Relaxed structures: C2/m CuAl(11-2) on P63/mmc PtSn(10-11)

2 cells of CuAl(11-2) on 4 of PtSn(10-11), with [132] along [1-210]; the film is strained by +3.6% and −3.3% in the plane and +0.0% along its normal. The learned potential PET-MAD placed the film on the substrate, for up to three pairs of terminations. DFT then relaxed up to 6 Å on each side of the interface, with the rest of the substrate held and the rest of the film rigid, and the same atoms of each slab alone.

The interface (50 Al, 50 Cu, 32 Pt and 32 Sn atoms), relaxed in r2SCAN+rVV10:
164
Lattice="-8.2561 0 0 0 -13.0631 0 0 0 38.4" pbc="T T F"
Sn -6.188 -11.731 7.618
Sn -2.06 -11.731 7.618
Sn -8.252 -5.199 7.618
Sn -4.124 -5.199 7.618
Pt -8.251 -9.956 7.934
Pt -4.123 -9.956 7.934
Pt -6.187 -3.424 7.934
Pt -2.059 -3.424 7.934
Sn -6.188 -8.313 8.059
Sn -2.06 -8.313 8.059
Sn -8.252 -1.781 8.059
Sn -4.124 -1.781 8.059
Pt -4.13 -12.432 9.255
Pt -0.002 -12.432 9.255
Pt -6.194 -5.901 9.255
Pt -2.066 -5.901 9.255
Sn -8.254 -9.95 10.574
Sn -4.126 -9.95 10.574
Sn -6.19 -3.418 10.574
Sn -2.062 -3.418 10.574
Pt -6.191 -8.135 10.838
Pt -2.063 -8.135 10.838
Pt -8.255 -1.603 10.838
Pt -4.127 -1.603 10.838
Sn -6.19 -12.87 11.043
Sn -2.062 -12.87 11.043
Sn -8.254 -6.339 11.043
Sn -4.126 -6.339 11.043
Pt -6.192 -10.445 12.305
Pt -2.064 -10.445 12.305
Pt -4.128 -3.914 12.305
Pt 0 -3.914 12.305
Sn -0.024 -1.435 13.539
Sn -6.141 -8.003 13.553
Sn -2.098 -8.04 13.575
Sn -4.072 -1.467 13.559
Pt -0.018 -6.229 13.708
Pt -6.138 -12.73 13.795
Pt -2.059 -12.69 13.82
Pt -4.1 -6.208 13.79
Sn -6.196 -4.48 14.042
Sn -8.22 -10.97 14.056
Sn -2.073 -4.379 14.081
Sn -4.117 -10.909 14.18
Pt -8.21 -8.521 15.205
Pt -6.208 -2.037 15.17
Pt -2.028 -1.927 15.333
Pt -4.153 -8.49 15.375
Sn -0.185 -5.981 16.3
Sn -5.923 -12.643 16.486
Sn -1.845 -12.49 16.547
Sn -4.177 -6.005 16.548
Pt -8.019 -10.766 16.773
Pt -6.304 -4.313 16.834
Sn -1.986 -9.076 16.939
Pt -2.111 -4.172 16.874
Sn -4.247 -2.588 16.919
Sn -8.156 -2.267 17.074
Pt -4.237 -10.64 17.206
Sn -6.238 -8.624 17.183
Pt -2.017 -6.66 18.195
Pt -3.8 -0.308 18.166
Pt -7.759 -12.927 18.454
Pt -7.235 -6.302 18.61
Cu -0.501 -4.056 19.05
Al -6.281 -10.866 19.074
Cu -0.552 -10.626 19.232
Al -2.98 -11.24 19.334
Al -2.92 -4.622 19.321
Al -6.251 -4.131 19.35
Al -1.928 -1.96 19.321
Cu -4.439 -9.207 19.596
Cu -4.326 -2.56 19.631
Al -1.824 -8.674 19.723
Cu -7.459 -8.605 19.793
Al -5.744 -0.45 19.898
Cu -7.774 -1.918 19.984
Al -5.571 -7.006 20.15
Al -0.682 -6.181 20.421
Cu -3.232 -6.926 20.548
Al -0.824 -12.639 20.564
Cu -3.251 -0.427 20.681
Cu -4.742 -11.454 21.063
Cu -4.598 -4.842 21.068
Cu -5.968 -2.776 21.542
Al -0.158 -10.04 21.626
Cu -5.948 -9.352 21.628
Al -0.24 -3.615 21.551
Al -3.504 -9.329 21.901
Al -3.498 -2.781 21.962
Cu -1.47 -1.373 22.139
Cu -1.503 -7.845 22.173
Al -7.316 -7.501 22.285
Al -7.33 -0.946 22.306
Cu -4.866 -7.018 22.524
Cu -4.934 -0.507 22.489
Al -2.887 -12.069 22.619
Al -2.818 -5.548 22.586
Cu -0.418 -12.117 23.01
Al -6.243 -11.339 23.02
Cu -0.385 -5.607 22.994
Al -6.237 -4.804 22.951
Cu -1.789 -10.042 23.57
Cu -1.764 -3.513 23.572
Al -5.575 -8.784 24.137
Cu -3.147 -7.983 24.13
Al -5.588 -2.257 24.123
Cu -3.144 -1.446 24.124
Al -0.716 -7.983 24.557
Al -0.716 -1.452 24.557
Cu -6.919 -13.061 24.676
Cu -6.919 -6.53 24.676
Al -4.495 -12.651 24.846
Al -4.495 -6.12 24.846
Cu -2.07 -12.238 25.008
Cu -2.07 -5.707 25.008
Al -0.017 -10.784 25.134
Al -0.017 -4.253 25.134
Cu -5.85 -10.793 25.539
Al -3.405 -10.001 25.516
Cu -5.85 -4.262 25.539
Al -3.405 -3.469 25.516
Cu -7.194 -8.708 26.067
Cu -7.194 -2.176 26.067
Cu -0.307 -6.622 26.63
Cu -0.307 -0.09 26.63
Al -2.736 -7.433 26.67
Al -2.736 -0.901 26.67
Al -6.13 -6.66 27.087
Al -6.13 -0.129 27.087
Cu -4.082 -11.72 27.158
Cu -4.082 -5.188 27.158
Al -1.665 -11.331 27.396
Al -1.665 -4.8 27.396
Cu -7.469 -10.891 27.488
Cu -7.469 -4.36 27.488
Al -5.457 -9.419 27.644
Al -5.457 -2.888 27.644
Cu -3.003 -9.45 28.043
Al -0.552 -8.717 27.979
Cu -3.003 -2.918 28.043
Al -0.552 -2.186 27.979
Cu -4.27 -7.309 28.607
Cu -4.27 -0.778 28.607
Al -8.15 -12.58 29.149
Cu -5.731 -11.796 29.128
Al -8.15 -6.049 29.149
Cu -5.731 -5.265 29.128
Al -3.382 -11.684 29.672
Cu -1.284 -10.379 29.743
Al -3.382 -5.153 29.672
Cu -1.284 -3.847 29.743
Cu -4.697 -9.585 29.956
Cu -4.697 -3.053 29.956
Al -7.135 -10.103 30.05
Al -6.141 -7.582 30.092
Al -7.135 -3.571 30.05
Al -6.141 -1.05 30.092
Al -2.642 -8.206 30.266
Al -2.642 -1.674 30.266
Cu -0.23 -8.146 30.41
Cu -0.23 -1.615 30.41
Cu -1.555 -12.647 30.839
Cu -1.555 -6.115 30.839

The strained slab of C2/m CuAl(11-2) alone (50 Al and 50 Cu atoms), relaxed in r2SCAN+rVV10:
100
Lattice="-8.2561 0 0 0 -13.0631 0 0 0 25.6" pbc="T T F"
Cu -0.451 -10.565 7.041
Cu -0.45 -4.033 7.041
Al -2.735 -11.151 7.342
Al -6.369 -10.681 7.287
Al -1.802 -8.616 7.34
Al -2.735 -4.62 7.342
Al -6.368 -4.148 7.286
Al -1.802 -2.085 7.34
Cu -4.319 -9.096 7.447
Cu -4.318 -2.565 7.447
Cu -7.598 -8.443 7.664
Cu -7.598 -1.911 7.665
Al -5.683 -6.945 7.783
Al -5.683 -0.414 7.783
Al -0.531 -12.765 8.03
Al -0.53 -6.234 8.03
Cu -3.216 -6.931 8.245
Cu -3.216 -0.4 8.245
Cu -4.618 -11.423 8.771
Cu -4.618 -4.891 8.771
Al -0.162 -10.023 9.438
Cu -5.896 -9.297 9.4
Al -0.162 -3.492 9.439
Cu -5.896 -2.765 9.4
Al -3.43 -9.31 9.712
Al -3.43 -2.779 9.713
Cu -1.472 -7.794 9.91
Cu -1.472 -1.263 9.91
Al -7.284 -7.445 10.024
Al -7.284 -0.913 10.024
Cu -4.835 -7.038 10.246
Cu -4.835 -0.506 10.246
Al -2.796 -12.095 10.307
Al -2.796 -5.564 10.307
Cu -0.369 -12.113 10.738
Al -6.188 -11.349 10.713
Cu -0.369 -5.582 10.738
Al -6.188 -4.817 10.713
Cu -1.754 -10.057 11.361
Cu -1.754 -3.525 11.361
Al -5.547 -8.772 11.889
Cu -3.104 -7.978 11.882
Al -5.547 -2.241 11.889
Cu -3.104 -1.447 11.882
Al -0.679 -7.982 12.293
Al -0.679 -1.45 12.293
Cu -6.881 -13.06 12.413
Cu -6.881 -6.528 12.413
Al -4.457 -12.65 12.582
Al -4.457 -6.118 12.582
Cu -2.032 -12.237 12.744
Cu -2.032 -5.705 12.744
Al -8.236 -10.783 12.87
Al -8.236 -4.251 12.87
Cu -5.813 -10.792 13.276
Al -3.368 -9.999 13.253
Cu -5.813 -4.26 13.276
Al -3.368 -3.468 13.253
Cu -7.157 -8.707 13.803
Cu -7.157 -2.175 13.803
Al -2.698 -7.432 14.407
Cu -0.27 -6.62 14.366
Al -2.698 -0.9 14.407
Cu -0.27 -0.089 14.366
Al -6.092 -6.659 14.824
Al -6.092 -0.128 14.824
Cu -4.044 -11.719 14.895
Cu -4.044 -5.187 14.895
Al -1.628 -11.33 15.133
Al -1.628 -4.798 15.133
Cu -7.432 -10.89 15.225
Cu -7.432 -4.358 15.225
Al -5.42 -9.418 15.381
Al -5.42 -2.886 15.381
Al -0.514 -8.716 15.715
Al -0.514 -2.185 15.715
Cu -2.966 -9.449 15.78
Cu -2.966 -2.917 15.78
Cu -4.232 -7.308 16.344
Cu -4.232 -0.776 16.344
Al -8.113 -12.579 16.886
Cu -5.694 -11.795 16.865
Al -8.113 -6.047 16.886
Cu -5.694 -5.263 16.865
Al -3.344 -11.683 17.409
Al -3.344 -5.151 17.409
Cu -1.246 -10.377 17.48
Cu -1.246 -3.846 17.48
Cu -4.659 -9.583 17.693
Cu -4.659 -3.052 17.693
Al -7.097 -10.101 17.787
Al -6.103 -7.58 17.829
Al -7.097 -3.57 17.787
Al -6.103 -1.049 17.829
Al -2.605 -8.204 18.002
Al -2.605 -1.673 18.002
Cu -0.192 -8.145 18.146
Cu -0.192 -1.613 18.146
Cu -1.518 -12.646 18.576
Cu -1.518 -6.114 18.576

The interface (50 Al, 50 Cu, 32 Pt and 32 Sn atoms), relaxed in r2SCAN+rVV10:
164
Lattice="-8.2561 0 0 0 -13.0631 0 0 0 36" pbc="T T F"
Sn -6.188 -11.731 6.545
Sn -2.06 -11.731 6.545
Sn -8.252 -5.199 6.545
Sn -4.124 -5.199 6.545
Pt -8.251 -9.956 6.861
Pt -4.123 -9.956 6.861
Pt -6.187 -3.424 6.861
Pt -2.059 -3.424 6.861
Sn -6.188 -8.313 6.986
Sn -2.06 -8.313 6.986
Sn -8.252 -1.781 6.986
Sn -4.124 -1.781 6.986
Pt -4.13 -12.432 8.181
Pt -0.002 -12.432 8.181
Pt -6.194 -5.901 8.181
Pt -2.066 -5.901 8.181
Sn -8.254 -9.95 9.5
Sn -4.126 -9.95 9.5
Sn -6.19 -3.418 9.5
Sn -2.062 -3.418 9.5
Pt -6.191 -8.135 9.765
Pt -2.063 -8.135 9.765
Pt -8.255 -1.603 9.765
Pt -4.127 -1.603 9.765
Sn -6.19 -12.87 9.97
Sn -2.062 -12.87 9.97
Sn -8.254 -6.339 9.97
Sn -4.126 -6.339 9.97
Pt -6.192 -10.445 11.232
Pt -2.064 -10.445 11.232
Pt -4.128 -3.914 11.232
Pt 0 -3.914 11.232
Sn -6.213 -8.031 12.487
Sn -2.059 -8.008 12.504
Sn -8.223 -1.462 12.485
Sn -4.153 -1.483 12.508
Pt -2.06 -12.733 12.668
Pt -8.223 -6.204 12.683
Pt -4.163 -6.229 12.665
Pt -6.188 -12.711 12.751
Sn -4.122 -10.964 13.033
Sn -8.247 -10.915 13.05
Sn -6.194 -4.366 13.029
Sn -2.069 -4.443 12.971
Pt -8.232 -8.479 14.249
Pt -4.163 -8.545 14.206
Pt -6.219 -1.977 14.24
Pt -2.042 -1.985 14.157
Sn -1.969 -12.479 15.297
Sn -4.27 -6.027 15.291
Sn -8.157 -5.934 15.348
Sn -6.185 -12.333 15.445
Pt -2.162 -4.399 15.691
Pt -4.034 -10.775 15.894
Sn -4.055 -2.362 15.926
Pt -0.032 -10.722 15.965
Sn -2.043 -8.817 15.966
Pt -6.137 -4.131 15.957
Sn -0.201 -2.518 16.035
Sn -6.187 -8.948 16.063
Pt -6.381 -1.298 17.096
Pt -6.034 -6.499 17.381
Pt -3.351 -0.183 17.409
Cu -0.43 -12.895 17.459
Pt -2.825 -6.664 17.46
Cu -0.39 -6.33 17.826
Cu -1.924 -10.776 18.02
Al -4.272 -4.685 18.058
Al -4.465 -11.245 18.312
Al -7.372 -4.258 18.275
Cu -1.685 -4.191 18.262
Al -7.7 -10.689 18.434
Cu -5.746 -9.092 18.683
Al -3.262 -8.794 18.691
Al -3.07 -2.254 18.81
Cu -0.478 -2.056 18.792
Cu -5.532 -2.749 18.932
Cu -0.848 -8.498 19.087
Al -7.058 -0.312 19.24
Al -1.95 -12.825 19.507
Al -7.106 -7.096 19.465
Cu -4.537 -6.965 19.609
Al -1.967 -6.164 19.747
Cu -4.605 -0.48 19.674
Cu -5.983 -11.417 20.168
Cu -5.863 -4.952 20.164
Al -1.579 -10.244 20.617
Cu -7.318 -9.407 20.705
Al -1.446 -3.583 20.7
Cu -7.248 -2.913 20.715
Al -4.85 -9.366 21.036
Cu -2.827 -7.983 21.247
Al -4.803 -2.899 21.182
Cu -2.837 -1.392 21.281
Al -0.389 -1.079 21.365
Al -0.418 -7.62 21.504
Cu -6.2 -0.598 21.603
Al -4.184 -12.149 21.692
Cu -6.164 -7.12 21.662
Al -4.121 -5.663 21.722
Cu -1.734 -12.235 22.072
Al -7.558 -11.423 22.098
Al -7.523 -4.922 22.075
Cu -1.697 -5.662 22.152
Cu -3.09 -10.138 22.677
Cu -3.066 -3.606 22.711
Al -6.889 -8.86 23.285
Cu -4.446 -8.065 23.266
Al -6.889 -2.329 23.285
Cu -4.446 -1.533 23.266
Al -2.026 -8.076 23.673
Al -2.026 -1.544 23.673
Cu -8.229 -6.622 23.793
Cu -8.229 -0.091 23.793
Al -5.805 -12.744 23.962
Al -5.805 -6.213 23.962
Cu -3.38 -12.331 24.124
Cu -3.38 -5.799 24.124
Al -1.328 -10.877 24.25
Al -1.328 -4.345 24.25
Cu -7.149 -10.89 24.644
Al -4.715 -10.093 24.633
Cu -7.149 -4.358 24.644
Al -4.715 -3.562 24.633
Cu -0.236 -8.806 25.176
Cu -0.236 -2.275 25.176
Al -4.049 -7.509 25.797
Cu -1.613 -6.717 25.756
Al -4.049 -0.978 25.797
Cu -1.613 -0.185 25.756
Al -7.453 -6.765 26.222
Al -7.453 -0.233 26.222
Cu -5.404 -11.816 26.264
Cu -5.404 -5.284 26.264
Al -2.965 -11.418 26.482
Al -2.965 -4.886 26.482
Cu -0.52 -11.045 26.634
Cu -0.52 -4.513 26.634
Al -6.789 -9.543 26.789
Al -6.789 -3.012 26.789
Cu -4.327 -9.553 27.101
Al -1.831 -8.821 27.054
Cu -4.327 -3.021 27.101
Al -1.831 -2.289 27.054
Cu -5.604 -7.422 27.737
Cu -5.604 -0.891 27.737
Cu -7.019 -11.93 28.28
Cu -7.019 -5.398 28.28
Al -1.43 -12.647 28.445
Al -1.43 -6.116 28.445
Al -4.557 -11.895 28.724
Al -4.557 -5.364 28.724
Cu -2.605 -10.42 28.814
Cu -2.605 -3.888 28.814
Cu -5.904 -9.744 29.067
Cu -5.904 -3.212 29.067
Al -0.158 -10.232 29.176
Al -3.817 -8.158 29.167
Al -7.482 -7.703 29.181
Al -0.158 -3.7 29.176
Al -3.817 -1.626 29.167
Al -7.482 -1.171 29.181
Cu -1.498 -8.284 29.513
Cu -1.498 -1.752 29.513

The strained slab of C2/m CuAl(11-2) alone (50 Al and 50 Cu atoms), relaxed in r2SCAN+rVV10:
100
Lattice="-8.2561 0 0 0 -13.0631 0 0 0 25.6" pbc="T T F"
Cu -0.423 -12.705 7.015
Cu -0.423 -6.173 7.015
Cu -1.746 -10.69 7.439
Cu -1.746 -4.159 7.44
Al -7.586 -10.6 7.518
Al -7.586 -4.068 7.518
Al -4.109 -11.272 7.692
Al -4.109 -4.741 7.692
Al -3.116 -8.745 7.777
Al -3.116 -2.214 7.777
Cu -5.542 -9.266 7.869
Cu -5.541 -2.735 7.869
Cu -0.706 -8.463 8.049
Cu -0.706 -1.931 8.049
Al -6.872 -7.177 8.175
Al -6.872 -0.646 8.175
Al -2.12 -12.819 8.654
Cu -4.52 -7.048 8.711
Al -2.12 -6.287 8.654
Cu -4.521 -0.517 8.711
Cu -5.971 -11.53 9.202
Cu -5.971 -4.999 9.202
Al -1.462 -10.122 9.841
Cu -7.246 -9.4 9.789
Al -1.462 -3.59 9.841
Cu -7.246 -2.869 9.789
Al -4.789 -9.426 10.176
Al -4.789 -2.894 10.176
Cu -2.801 -7.944 10.381
Al -0.348 -7.524 10.437
Cu -2.801 -1.413 10.381
Al -0.348 -0.992 10.437
Cu -6.175 -7.129 10.669
Cu -6.175 -0.597 10.669
Al -4.148 -12.183 10.763
Al -4.148 -5.651 10.763
Cu -1.705 -12.207 11.185
Al -7.52 -11.426 11.158
Cu -1.705 -5.676 11.185
Al -7.52 -4.894 11.158
Cu -3.075 -10.15 11.786
Cu -3.075 -3.619 11.786
Al -6.875 -8.857 12.341
Cu -4.432 -8.062 12.322
Al -6.875 -2.326 12.341
Cu -4.432 -1.53 12.322
Al -2.012 -8.073 12.73
Al -2.012 -1.541 12.73
Cu -8.215 -6.619 12.85
Cu -8.215 -0.088 12.85
Al -5.791 -12.741 13.019
Al -5.791 -6.209 13.019
Cu -3.365 -12.328 13.181
Cu -3.365 -5.796 13.181
Al -1.313 -10.874 13.307
Al -1.313 -4.342 13.307
Cu -7.135 -10.886 13.7
Al -4.701 -10.09 13.69
Cu -7.135 -4.355 13.7
Al -4.701 -3.559 13.69
Cu -0.222 -8.803 14.232
Cu -0.222 -2.272 14.232
Cu -1.599 -6.714 14.812
Cu -1.599 -0.182 14.812
Al -4.035 -7.506 14.853
Al -4.035 -0.975 14.853
Cu -5.39 -11.813 15.32
Al -7.439 -6.762 15.278
Cu -5.39 -5.281 15.32
Al -7.439 -0.23 15.278
Al -2.951 -11.414 15.539
Al -2.951 -4.883 15.539
Cu -0.506 -11.042 15.691
Cu -0.506 -4.51 15.691
Al -6.775 -9.54 15.845
Al -6.775 -3.009 15.845
Al -1.817 -8.818 16.111
Al -1.817 -2.286 16.111
Cu -4.313 -9.549 16.157
Cu -4.313 -3.018 16.157
Cu -5.59 -7.419 16.794
Cu -5.59 -0.888 16.794
Cu -7.005 -11.927 17.337
Cu -7.005 -5.395 17.337
Al -1.416 -12.644 17.502
Al -1.416 -6.113 17.502
Al -4.543 -11.892 17.78
Al -4.543 -5.361 17.78
Cu -2.591 -10.417 17.871
Cu -2.591 -3.885 17.871
Cu -5.889 -9.741 18.123
Cu -5.889 -3.209 18.123
Al -0.143 -10.228 18.233
Al -3.802 -8.155 18.224
Al -7.468 -7.7 18.237
Al -0.143 -3.697 18.233
Al -3.802 -1.623 18.224
Al -7.468 -1.168 18.237
Cu -1.484 -8.281 18.57
Cu -1.484 -1.749 18.57

The interface (50 Al, 50 Cu, 32 Pt and 32 Sn atoms), relaxed in r2SCAN+rVV10:
164
Lattice="-8.2561 0 0 0 -13.0631 0 0 0 38.4" pbc="T T F"
Pt -8.254 -7.631 7.519
Pt -4.126 -7.631 7.519
Pt -6.19 -1.099 7.519
Pt -2.062 -1.099 7.519
Sn -6.187 -11.751 8.373
Sn -2.059 -11.751 8.373
Sn -8.251 -5.219 8.373
Sn -4.123 -5.219 8.373
Pt -8.251 -10.052 8.769
Pt -4.123 -10.052 8.769
Pt -6.187 -3.521 8.769
Pt -2.059 -3.521 8.769
Sn -6.188 -8.274 8.971
Sn -2.059 -8.274 8.971
Sn -8.252 -1.742 8.971
Sn -4.124 -1.742 8.971
Pt -4.128 -12.357 10.222
Pt 0 -12.357 10.222
Pt -6.192 -5.825 10.222
Pt -2.064 -5.825 10.222
Sn -8.253 -9.921 11.46
Sn -4.125 -9.921 11.46
Sn -6.189 -3.39 11.46
Sn -2.061 -3.39 11.46
Pt -6.19 -8.132 11.707
Pt -2.062 -8.132 11.707
Pt -8.254 -1.6 11.707
Pt -4.126 -1.6 11.707
Sn -6.19 -12.874 11.931
Sn -2.062 -12.874 11.931
Sn -8.254 -6.342 11.931
Sn -4.126 -6.342 11.931
Pt -6.175 -10.426 13.203
Pt -2.054 -10.426 13.193
Pt -4.132 -3.899 13.181
Pt -0.001 -3.908 13.174
Sn -4.139 -1.458 14.437
Sn -8.251 -1.427 14.399
Sn -6.158 -8.023 14.478
Sn -2.057 -8.002 14.46
Pt -8.242 -6.211 14.65
Pt -4.141 -6.19 14.631
Pt -6.161 -12.708 14.655
Pt -2.062 -12.683 14.665
Sn -2.052 -4.404 14.935
Sn -8.229 -10.931 15.027
Sn -4.105 -10.873 15.007
Sn -6.225 -4.376 14.958
Pt -2.05 -1.946 16.092
Pt -8.233 -8.514 16.217
Pt -6.265 -1.937 16.175
Pt -4.042 -8.43 16.286
Sn -6.066 -12.572 17.343
Sn -0.143 -6.074 17.333
Sn -4.224 -5.8 17.264
Sn -1.932 -12.598 17.37
Pt -2.045 -4.253 17.686
Sn -4.167 -2.582 17.747
Pt -3.989 -10.85 17.805
Pt -6.407 -4.224 17.775
Pt -8.13 -10.889 17.918
Sn -6.104 -8.921 17.861
Sn -1.965 -8.993 18.012
Sn -0.09 -2.237 18.004
Cu -4.047 -7.498 19.125
Cu -3.986 -0.473 19.091
Al -7.844 -12.407 19.827
Cu -5.412 -11.711 19.841
Cu -5.22 -5.283 19.812
Al -2.769 -5.303 19.835
Al -7.643 -5.805 19.92
Al -2.936 -11.621 20.067
Cu -0.955 -3.64 20.166
Al -6.622 -3.3 20.189
Cu -0.963 -10.159 20.289
Al -6.816 -9.836 20.339
Cu -4.171 -2.932 20.436
Cu -4.309 -9.51 20.523
Al -2.262 -1.384 20.591
Al -2.255 -7.999 20.681
Al -5.627 -7.304 21.046
Cu -8.069 -1.496 20.975
Al -5.596 -0.734 21.014
Cu -8.086 -7.984 21.169
Cu -1.207 -5.928 21.613
Cu -1.207 -12.462 21.651
Cu -2.566 -10.384 22.226
Al -4.97 -4.625 22.18
Cu -2.532 -3.86 22.163
Al -5.035 -11.155 22.252
Al -0.074 -3.862 22.48
Al -0.131 -10.408 22.615
Cu -6.339 -2.409 22.695
Cu -6.363 -8.941 22.772
Al -3.924 -8.537 22.886
Al -3.886 -2.014 22.861
Cu -1.44 -1.594 23.024
Cu -1.486 -8.1 23.087
Al -7.714 -6.614 23.211
Al -7.679 -0.142 23.154
Al -2.811 -12.441 23.563
Cu -5.255 -6.662 23.573
Al -2.811 -5.873 23.56
Cu -5.264 -0.164 23.575
Cu -6.617 -4.583 24.13
Cu -6.633 -11.144 24.171
Al -2.176 -9.845 24.741
Cu -7.989 -9.049 24.721
Al -2.176 -3.313 24.741
Cu -7.989 -2.518 24.721
Al -5.569 -9.061 25.129
Al -5.569 -2.529 25.129
Cu -3.516 -7.607 25.249
Cu -3.516 -1.076 25.249
Al -1.092 -7.197 25.418
Al -1.092 -0.666 25.418
Cu -6.923 -6.784 25.58
Cu -6.923 -0.252 25.58
Al -4.871 -11.861 25.706
Al -4.871 -5.33 25.706
Cu -2.436 -11.874 26.1
Al -0.002 -11.078 26.089
Cu -2.436 -5.343 26.1
Al -0.002 -4.546 26.089
Cu -3.779 -9.791 26.632
Cu -3.779 -3.26 26.632
Cu -5.156 -7.701 27.211
Cu -5.156 -1.17 27.211
Al -7.592 -8.494 27.253
Al -7.592 -1.962 27.253
Cu -0.691 -12.801 27.72
Al -2.74 -7.749 27.678
Cu -0.691 -6.269 27.72
Al -2.74 -1.218 27.678
Al -6.508 -12.402 27.938
Al -6.508 -5.871 27.938
Cu -4.064 -12.029 28.09
Cu -4.064 -5.498 28.09
Al -2.076 -10.528 28.245
Al -2.076 -3.997 28.245
Al -5.374 -9.805 28.51
Al -5.374 -3.274 28.51
Cu -7.87 -10.537 28.556
Cu -7.87 -4.006 28.556
Cu -0.891 -8.407 29.193
Cu -0.891 -1.875 29.193
Cu -2.306 -12.914 29.736
Cu -2.306 -6.383 29.736
Al -4.973 -7.1 29.901
Al -4.973 -0.569 29.901
Al -8.1 -12.88 30.18
Al -8.1 -6.348 30.18
Cu -6.148 -11.405 30.27
Cu -6.148 -4.873 30.27
Cu -1.19 -10.729 30.523
Cu -1.19 -4.197 30.523
Al -3.7 -11.216 30.632
Al -7.36 -9.142 30.623
Al -2.769 -8.688 30.636
Al -3.7 -4.685 30.632
Al -7.36 -2.611 30.623
Al -2.769 -2.156 30.636
Cu -5.041 -9.269 30.969
Cu -5.041 -2.737 30.969
